Relaxed structures from a DFT study of HF adsorbed on fluorinated rutile GeO2(110), with 5.6 terminal F and 5.6 bridging F per nm²

They can include metastable forms and reference structures, such as a clean host or a free molecule. Learned potentials proposed many of the starting structures, and made any amorphous part.

A slab (F25Ge48HO84), relaxed in r2SCAN+rVV10 with the first 78 atoms held:
158
Lattice="10.6193 0 0 3.3333 10.0826 0 0 0 30" pbc="T T F"
F 0.001 0 5
F 2.326 1.68 5
F 4.652 3.361 5
F 6.977 5.042 5
F 9.302 6.722 5
F 11.627 8.402 5
F 6.473 0.841 5.663
F 8.798 2.521 5.663
F 11.123 4.201 5.662
F 2.83 5.882 5.662
F 5.155 7.562 5.662
F 7.481 9.243 5.663
Ge 0 0.001 6.717
Ge 2.326 1.681 6.717
Ge 4.651 3.361 6.717
Ge 6.977 5.042 6.717
Ge 9.302 6.722 6.717
Ge 11.627 8.403 6.717
O 8.725 0.173 6.83
O 4.22 1.508 6.831
O 11.05 1.853 6.83
O 6.546 3.189 6.831
O 2.756 3.534 6.83
O 8.871 4.869 6.831
O 5.082 5.214 6.83
O 11.197 6.55 6.83
O 7.407 6.895 6.83
O 2.903 8.23 6.83
O 9.733 8.575 6.83
O 5.228 9.91 6.83
Ge 5.31 0.001 6.934
Ge 7.635 1.681 6.933
Ge 9.961 3.361 6.933
Ge 1.667 5.042 6.933
Ge 3.992 6.722 6.933
Ge 6.318 8.403 6.933
O 6.473 0.841 8.081
O 8.798 2.521 8.082
O 11.123 4.201 8.081
O 2.829 5.882 8.081
O 5.155 7.562 8.081
O 7.48 9.243 8.081
O 0.001 0 8.687
O 2.326 1.681 8.687
O 4.651 3.361 8.687
O 6.977 5.042 8.687
O 9.302 6.722 8.687
O 11.628 8.402 8.687
Ge 1.163 0.841 9.883
Ge 3.489 2.521 9.883
Ge 5.814 4.201 9.883
Ge 8.139 5.882 9.883
Ge 10.465 7.562 9.883
Ge 12.79 9.243 9.883
O 8.341 0.704 9.957
Ge 6.473 0.841 10.008
O 4.604 0.977 9.957
O 10.666 2.385 9.957
Ge 8.798 2.521 10.009
O 6.93 2.657 9.957
O 2.373 4.065 9.957
Ge 11.123 4.201 10.009
O 9.255 4.338 9.958
O 4.698 5.745 9.957
Ge 2.83 5.882 10.008
O 11.581 6.018 9.957
O 7.023 7.426 9.957
Ge 5.155 7.562 10.008
O 3.287 7.699 9.958
O 9.349 9.106 9.957
Ge 7.481 9.243 10.008
O 5.612 9.379 9.957
O 0 0.001 11.112
O 2.326 1.681 11.112
O 4.651 3.361 11.112
O 6.976 5.042 11.112
O 9.302 6.722 11.112
O 11.627 8.403 11.112
O 6.472 0.841 11.885
O 8.796 2.521 11.885
O 11.122 4.202 11.884
O 2.829 5.884 11.884
O 5.155 7.563 11.884
O 7.48 9.243 11.884
Ge 0 0.002 12.987
O 8.751 0.138 13.038
O 4.194 1.545 13.039
Ge 2.326 1.682 12.99
O 11.076 1.818 13.037
O 6.518 3.225 13.041
Ge 4.65 3.361 12.991
O 2.782 3.499 13.035
O 8.845 4.905 13.04
Ge 6.976 5.042 12.988
O 5.107 5.178 13.039
O 11.17 6.586 13.04
Ge 9.301 6.723 12.987
O 7.433 6.858 13.038
O 2.876 8.267 13.04
Ge 11.627 8.403 12.988
O 9.759 8.539 13.038
O 5.202 9.948 13.041
Ge 5.309 0.001 13.112
Ge 7.634 1.681 13.114
Ge 9.959 3.36 13.11
Ge 1.667 5.043 13.108
Ge 3.993 6.723 13.111
Ge 6.318 8.403 13.112
O 6.472 0.84 14.308
O 8.8 2.522 14.309
O 11.124 4.201 14.305
O 2.829 5.88 14.307
O 5.155 7.56 14.307
O 7.481 9.243 14.307
O 10.617 0.007 14.912
O 2.325 1.69 14.914
O 4.643 3.364 14.916
O 6.974 5.042 14.915
O 9.299 6.723 14.913
O 11.626 8.405 14.913
Ge 1.165 0.841 16.058
Ge 3.487 2.522 16.079
Ge 5.811 4.201 16.063
Ge 8.136 5.885 16.062
Ge 10.461 7.566 16.059
Ge 12.789 9.246 16.061
O 8.367 0.67 16.166
O 4.577 1.014 16.166
O 10.693 2.357 16.173
O 6.906 2.694 16.161
O 2.393 4.032 16.181
O 9.231 4.377 16.169
O 4.719 5.712 16.171
O 11.549 6.054 16.157
O 7.048 7.39 16.165
O 3.259 7.739 16.157
O 9.373 9.072 16.164
O 5.585 9.412 16.155
Ge 6.471 0.843 16.279
Ge 8.796 2.522 16.278
Ge 11.12 4.205 16.26
Ge 2.828 5.888 16.271
Ge 5.154 7.564 16.277
Ge 7.478 9.244 16.278
F 0 0.002 17.328
F 2.317 1.659 17.324
F 4.665 3.364 17.328
F 6.977 5.043 17.331
F 9.302 6.724 17.331
F 11.626 8.401 17.33
F 6.476 0.84 17.994
F 8.8 2.528 17.995
F 11.119 4.23 17.999
F 2.797 5.911 17.991
F 5.148 7.568 17.992
F 7.478 9.24 17.993
H 2.001 3.931 19.077
F 2.726 3.402 19.321

A slab (F25Ge48HO84), relaxed in r2SCAN+rVV10 with the first 78 atoms held:
158
Lattice="10.6193 0 0 3.3333 10.0826 0 0 0 30" pbc="T T F"
F 0.001 0 5
F 2.326 1.68 5
F 4.652 3.361 5
F 6.977 5.042 5
F 9.302 6.722 5
F 11.627 8.402 5
F 6.473 0.841 5.663
F 8.798 2.521 5.663
F 11.123 4.201 5.662
F 2.83 5.882 5.662
F 5.155 7.562 5.662
F 7.481 9.243 5.663
Ge 0 0.001 6.717
Ge 2.326 1.681 6.717
Ge 4.651 3.361 6.717
Ge 6.977 5.042 6.717
Ge 9.302 6.722 6.717
Ge 11.627 8.403 6.717
O 8.725 0.173 6.83
O 4.22 1.508 6.831
O 11.05 1.853 6.83
O 6.546 3.189 6.831
O 2.756 3.534 6.83
O 8.871 4.869 6.831
O 5.082 5.214 6.83
O 11.197 6.55 6.83
O 7.407 6.895 6.83
O 2.903 8.23 6.83
O 9.733 8.575 6.83
O 5.228 9.91 6.83
Ge 5.31 0.001 6.934
Ge 7.635 1.681 6.933
Ge 9.961 3.361 6.933
Ge 1.667 5.042 6.933
Ge 3.992 6.722 6.933
Ge 6.318 8.403 6.933
O 6.473 0.841 8.081
O 8.798 2.521 8.082
O 11.123 4.201 8.081
O 2.829 5.882 8.081
O 5.155 7.562 8.081
O 7.48 9.243 8.081
O 0.001 0 8.687
O 2.326 1.681 8.687
O 4.651 3.361 8.687
O 6.977 5.042 8.687
O 9.302 6.722 8.687
O 11.628 8.402 8.687
Ge 1.163 0.841 9.883
Ge 3.489 2.521 9.883
Ge 5.814 4.201 9.883
Ge 8.139 5.882 9.883
Ge 10.465 7.562 9.883
Ge 12.79 9.243 9.883
O 8.341 0.704 9.957
Ge 6.473 0.841 10.008
O 4.604 0.977 9.957
O 10.666 2.385 9.957
Ge 8.798 2.521 10.009
O 6.93 2.657 9.957
O 2.373 4.065 9.957
Ge 11.123 4.201 10.009
O 9.255 4.338 9.958
O 4.698 5.745 9.957
Ge 2.83 5.882 10.008
O 11.581 6.018 9.957
O 7.023 7.426 9.957
Ge 5.155 7.562 10.008
O 3.287 7.699 9.958
O 9.349 9.106 9.957
Ge 7.481 9.243 10.008
O 5.612 9.379 9.957
O 0 0.001 11.112
O 2.326 1.681 11.112
O 4.651 3.361 11.112
O 6.976 5.042 11.112
O 9.302 6.722 11.112
O 11.627 8.403 11.112
O 6.473 0.842 11.884
O 8.798 2.521 11.885
O 11.123 4.201 11.885
O 2.829 5.882 11.884
O 5.154 7.562 11.884
O 7.48 9.244 11.884
Ge 0 0.001 12.988
O 8.751 0.137 13.038
O 4.194 1.544 13.04
Ge 2.326 1.681 12.988
O 11.077 1.817 13.039
O 6.52 3.225 13.041
Ge 4.652 3.362 12.989
O 2.783 3.497 13.039
O 8.845 4.905 13.038
Ge 6.977 5.043 12.991
O 5.109 5.178 13.039
O 11.17 6.586 13.041
Ge 9.301 6.722 12.99
O 7.433 6.86 13.036
O 2.876 8.266 13.04
Ge 11.627 8.403 12.987
O 9.758 8.539 13.038
O 5.202 9.947 13.039
Ge 5.311 0.001 13.109
Ge 7.636 1.681 13.114
Ge 9.961 3.361 13.113
Ge 1.667 5.041 13.113
Ge 3.991 6.721 13.111
Ge 6.317 8.402 13.108
O 6.472 0.839 14.308
O 8.798 2.521 14.309
O 11.123 4.201 14.308
O 2.832 5.88 14.307
O 5.157 7.562 14.307
O 7.481 9.241 14.305
O 10.618 0.001 14.913
O 2.326 1.683 14.913
O 4.652 3.362 14.915
O 6.977 5.048 14.916
O 9.295 6.724 14.914
O 11.623 8.406 14.913
Ge 1.161 0.844 16.059
Ge 3.487 2.524 16.062
Ge 5.816 4.203 16.063
Ge 8.139 5.882 16.079
Ge 10.464 7.559 16.058
Ge 12.788 9.244 16.061
O 8.366 0.667 16.166
O 4.575 1.011 16.169
O 10.692 2.35 16.163
O 6.903 2.69 16.162
O 2.4 4.029 16.165
O 9.229 4.374 16.167
O 4.724 5.714 16.17
O 11.558 6.053 16.156
O 7.049 7.395 16.179
O 3.258 7.737 16.158
O 9.368 9.071 16.173
O 5.588 9.419 16.157
Ge 6.473 0.841 16.278
Ge 8.797 2.522 16.279
Ge 11.123 4.203 16.278
Ge 2.829 5.882 16.277
Ge 5.15 7.564 16.271
Ge 7.479 9.246 16.26
F 0.003 0.001 17.33
F 2.324 1.681 17.331
F 4.65 3.36 17.331
F 6.97 5.028 17.328
F 9.326 6.723 17.324
F 11.627 8.402 17.328
F 6.467 0.839 17.995
F 8.798 2.516 17.994
F 11.128 4.201 17.993
F 2.828 5.889 17.993
F 5.139 7.599 17.991
F 7.457 9.254 17.999
H 7.269 7.731 19.071
F 7.547 6.878 19.319

A slab (F25Ge48HO84), relaxed in r2SCAN+rVV10 with the first 78 atoms held:
158
Lattice="10.6193 0 0 3.3333 10.0826 0 0 0 30" pbc="T T F"
F 0.001 0 5
F 2.326 1.68 5
F 4.652 3.361 5
F 6.977 5.042 5
F 9.302 6.722 5
F 11.627 8.402 5
F 6.473 0.841 5.663
F 8.798 2.521 5.663
F 11.123 4.201 5.662
F 2.83 5.882 5.662
F 5.155 7.562 5.662
F 7.481 9.243 5.663
Ge 0 0.001 6.717
Ge 2.326 1.681 6.717
Ge 4.651 3.361 6.717
Ge 6.977 5.042 6.717
Ge 9.302 6.722 6.717
Ge 11.627 8.403 6.717
O 8.725 0.173 6.83
O 4.22 1.508 6.831
O 11.05 1.853 6.83
O 6.546 3.189 6.831
O 2.756 3.534 6.83
O 8.871 4.869 6.831
O 5.082 5.214 6.83
O 11.197 6.55 6.83
O 7.407 6.895 6.83
O 2.903 8.23 6.83
O 9.733 8.575 6.83
O 5.228 9.91 6.83
Ge 5.31 0.001 6.934
Ge 7.635 1.681 6.933
Ge 9.961 3.361 6.933
Ge 1.667 5.042 6.933
Ge 3.992 6.722 6.933
Ge 6.318 8.403 6.933
O 6.473 0.841 8.081
O 8.798 2.521 8.082
O 11.123 4.201 8.081
O 2.829 5.882 8.081
O 5.155 7.562 8.081
O 7.48 9.243 8.081
O 0.001 0 8.687
O 2.326 1.681 8.687
O 4.651 3.361 8.687
O 6.977 5.042 8.687
O 9.302 6.722 8.687
O 11.628 8.402 8.687
Ge 1.163 0.841 9.883
Ge 3.489 2.521 9.883
Ge 5.814 4.201 9.883
Ge 8.139 5.882 9.883
Ge 10.465 7.562 9.883
Ge 12.79 9.243 9.883
O 8.341 0.704 9.957
Ge 6.473 0.841 10.008
O 4.604 0.977 9.957
O 10.666 2.385 9.957
Ge 8.798 2.521 10.009
O 6.93 2.657 9.957
O 2.373 4.065 9.957
Ge 11.123 4.201 10.009
O 9.255 4.338 9.958
O 4.698 5.745 9.957
Ge 2.83 5.882 10.008
O 11.581 6.018 9.957
O 7.023 7.426 9.957
Ge 5.155 7.562 10.008
O 3.287 7.699 9.958
O 9.349 9.106 9.957
Ge 7.481 9.243 10.008
O 5.612 9.379 9.957
O 0 0.001 11.112
O 2.326 1.681 11.112
O 4.651 3.361 11.112
O 6.976 5.042 11.112
O 9.302 6.722 11.112
O 11.627 8.403 11.112
O 6.474 0.84 11.884
O 8.799 2.52 11.884
O 11.124 4.201 11.885
O 2.83 5.881 11.885
O 5.155 7.56 11.884
O 7.481 9.241 11.884
Ge 0.001 0 12.987
O 8.752 0.136 13.04
O 4.196 1.543 13.035
Ge 2.327 1.681 12.99
O 11.078 1.816 13.041
O 6.519 3.224 13.038
Ge 4.651 3.36 12.991
O 2.783 3.497 13.039
O 8.845 4.905 13.038
Ge 6.976 5.041 12.988
O 5.108 5.177 13.042
O 11.17 6.586 13.038
Ge 9.302 6.721 12.987
O 7.434 6.858 13.04
O 2.877 8.266 13.038
Ge 11.628 8.402 12.988
O 9.759 8.538 13.04
O 5.203 9.946 13.037
Ge 5.311 0 13.108
Ge 7.636 1.681 13.112
Ge 9.961 3.361 13.113
Ge 1.668 5.041 13.112
Ge 3.992 6.721 13.114
Ge 6.316 8.401 13.109
O 6.47 0.841 14.307
O 8.796 2.522 14.307
O 11.124 4.202 14.308
O 2.829 5.882 14.309
O 5.156 7.564 14.308
O 7.48 9.244 14.305
O 2.334 1.678 14.914
O 4.651 3.353 14.916
O 6.976 5.039 14.915
O 9.302 6.719 14.913
O 11.629 8.4 14.913
O 3.339 10.078 14.912
Ge 1.164 0.842 16.058
Ge 3.489 2.519 16.079
Ge 5.812 4.199 16.063
Ge 8.141 5.877 16.062
Ge 10.467 7.557 16.059
Ge 12.793 9.241 16.061
O 8.37 0.665 16.157
O 4.579 1.007 16.181
O 10.69 2.349 16.155
O 6.904 2.687 16.171
O 2.4 4.027 16.166
O 9.229 4.372 16.165
O 4.725 5.711 16.161
O 11.556 6.052 16.164
O 7.053 7.391 16.168
O 3.262 7.734 16.166
O 9.373 9.065 16.157
O 5.594 9.413 16.173
Ge 6.478 0.837 16.271
Ge 8.8 2.519 16.277
Ge 11.124 4.199 16.278
Ge 2.831 5.879 16.279
Ge 5.155 7.56 16.278
Ge 7.483 9.238 16.259
F 0.002 0 17.328
F 2.302 1.679 17.323
F 4.658 3.374 17.328
F 6.978 5.042 17.331
F 9.304 6.721 17.331
F 11.625 8.401 17.33
F 6.491 0.8 17.991
F 8.801 2.512 17.993
F 11.12 4.2 17.993
F 2.83 5.885 17.994
F 5.163 7.562 17.995
F 7.506 9.227 17.998
H 4.348 0.658 19.07
F 4.081 1.515 19.314

A slab (F25Ge48HO84), relaxed in r2SCAN+rVV10 with the first 78 atoms held:
158
Lattice="10.6193 0 0 3.3333 10.0826 0 0 0 30" pbc="T T F"
F 0.001 0 5
F 2.326 1.68 5
F 4.652 3.361 5
F 6.977 5.042 5
F 9.302 6.722 5
F 11.627 8.402 5
F 6.473 0.841 5.663
F 8.798 2.521 5.663
F 11.123 4.201 5.662
F 2.83 5.882 5.662
F 5.155 7.562 5.662
F 7.481 9.243 5.663
Ge 0 0.001 6.717
Ge 2.326 1.681 6.717
Ge 4.651 3.361 6.717
Ge 6.977 5.042 6.717
Ge 9.302 6.722 6.717
Ge 11.627 8.403 6.717
O 8.725 0.173 6.83
O 4.22 1.508 6.831
O 11.05 1.853 6.83
O 6.546 3.189 6.831
O 2.756 3.534 6.83
O 8.871 4.869 6.831
O 5.082 5.214 6.83
O 11.197 6.55 6.83
O 7.407 6.895 6.83
O 2.903 8.23 6.83
O 9.733 8.575 6.83
O 5.228 9.91 6.83
Ge 5.31 0.001 6.934
Ge 7.635 1.681 6.933
Ge 9.961 3.361 6.933
Ge 1.667 5.042 6.933
Ge 3.992 6.722 6.933
Ge 6.318 8.403 6.933
O 6.473 0.841 8.081
O 8.798 2.521 8.082
O 11.123 4.201 8.081
O 2.829 5.882 8.081
O 5.155 7.562 8.081
O 7.48 9.243 8.081
O 0.001 0 8.687
O 2.326 1.681 8.687
O 4.651 3.361 8.687
O 6.977 5.042 8.687
O 9.302 6.722 8.687
O 11.628 8.402 8.687
Ge 1.163 0.841 9.883
Ge 3.489 2.521 9.883
Ge 5.814 4.201 9.883
Ge 8.139 5.882 9.883
Ge 10.465 7.562 9.883
Ge 12.79 9.243 9.883
O 8.341 0.704 9.957
Ge 6.473 0.841 10.008
O 4.604 0.977 9.957
O 10.666 2.385 9.957
Ge 8.798 2.521 10.009
O 6.93 2.657 9.957
O 2.373 4.065 9.957
Ge 11.123 4.201 10.009
O 9.255 4.338 9.958
O 4.698 5.745 9.957
Ge 2.83 5.882 10.008
O 11.581 6.018 9.957
O 7.023 7.426 9.957
Ge 5.155 7.562 10.008
O 3.287 7.699 9.958
O 9.349 9.106 9.957
Ge 7.481 9.243 10.008
O 5.612 9.379 9.957
O 0 0.001 11.112
O 2.326 1.681 11.112
O 4.651 3.361 11.112
O 6.976 5.042 11.112
O 9.302 6.722 11.112
O 11.627 8.403 11.112
O 6.473 0.839 11.884
O 8.799 2.519 11.884
O 11.126 4.2 11.884
O 2.831 5.881 11.884
O 5.155 7.561 11.884
O 7.481 9.242 11.885
Ge 0.001 -0.001 12.987
O 8.751 0.136 13.04
O 4.195 1.544 13.038
Ge 2.327 1.68 12.988
O 11.077 1.817 13.04
O 6.521 3.224 13.037
Ge 4.652 3.36 12.987
O 2.784 3.497 13.041
O 8.847 4.903 13.035
Ge 6.978 5.041 12.99
O 5.109 5.177 13.041
O 11.17 6.585 13.038
Ge 9.302 6.72 12.991
O 7.434 6.858 13.039
O 2.876 8.266 13.038
Ge 11.627 8.401 12.988
O 9.759 8.537 13.041
O 5.202 9.946 13.038
Ge 7.634 1.679 13.109
Ge 9.962 3.361 13.108
Ge 1.668 5.042 13.111
Ge 3.993 6.722 13.112
Ge 6.318 8.402 13.112
Ge 8.643 10.081 13.113
O 6.474 0.842 14.308
O 8.797 2.522 14.305
O 11.122 4.202 14.307
O 2.828 5.883 14.307
O 5.155 7.563 14.307
O 7.48 9.242 14.308
O 2.328 1.678 14.913
O 4.657 3.356 14.912
O 6.985 5.038 14.914
O 9.303 6.713 14.916
O 11.628 8.399 14.915
O 3.334 10.079 14.913
Ge 1.166 0.835 16.058
Ge 3.492 2.518 16.061
Ge 5.815 4.203 16.058
Ge 8.14 5.88 16.079
Ge 10.463 7.559 16.062
Ge 12.792 9.238 16.062
O 8.371 0.668 16.168
O 4.58 1.012 16.166
O 10.691 2.343 16.156
O 6.912 2.691 16.173
O 2.402 4.026 16.157
O 9.23 4.367 16.181
O 4.722 5.709 16.155
O 11.556 6.048 16.171
O 7.051 7.388 16.166
O 3.26 7.733 16.165
O 9.376 9.072 16.161
O 5.587 9.412 16.164
Ge 6.473 0.838 16.278
Ge 8.801 2.515 16.26
Ge 11.13 4.197 16.27
Ge 2.832 5.88 16.277
Ge 5.156 7.559 16.278
Ge 7.482 9.24 16.279
F 0.003 -0.001 17.331
F 2.324 1.679 17.329
F 4.653 3.36 17.328
F 6.954 5.039 17.324
F 9.309 6.734 17.328
F 11.629 8.402 17.331
F 6.48 0.84 17.995
F 8.825 2.505 17.998
F 11.142 4.16 17.99
F 2.833 5.872 17.992
F 5.152 7.56 17.993
F 7.482 9.245 17.994
H 9.015 4.025 19.075
F 8.74 4.879 19.317
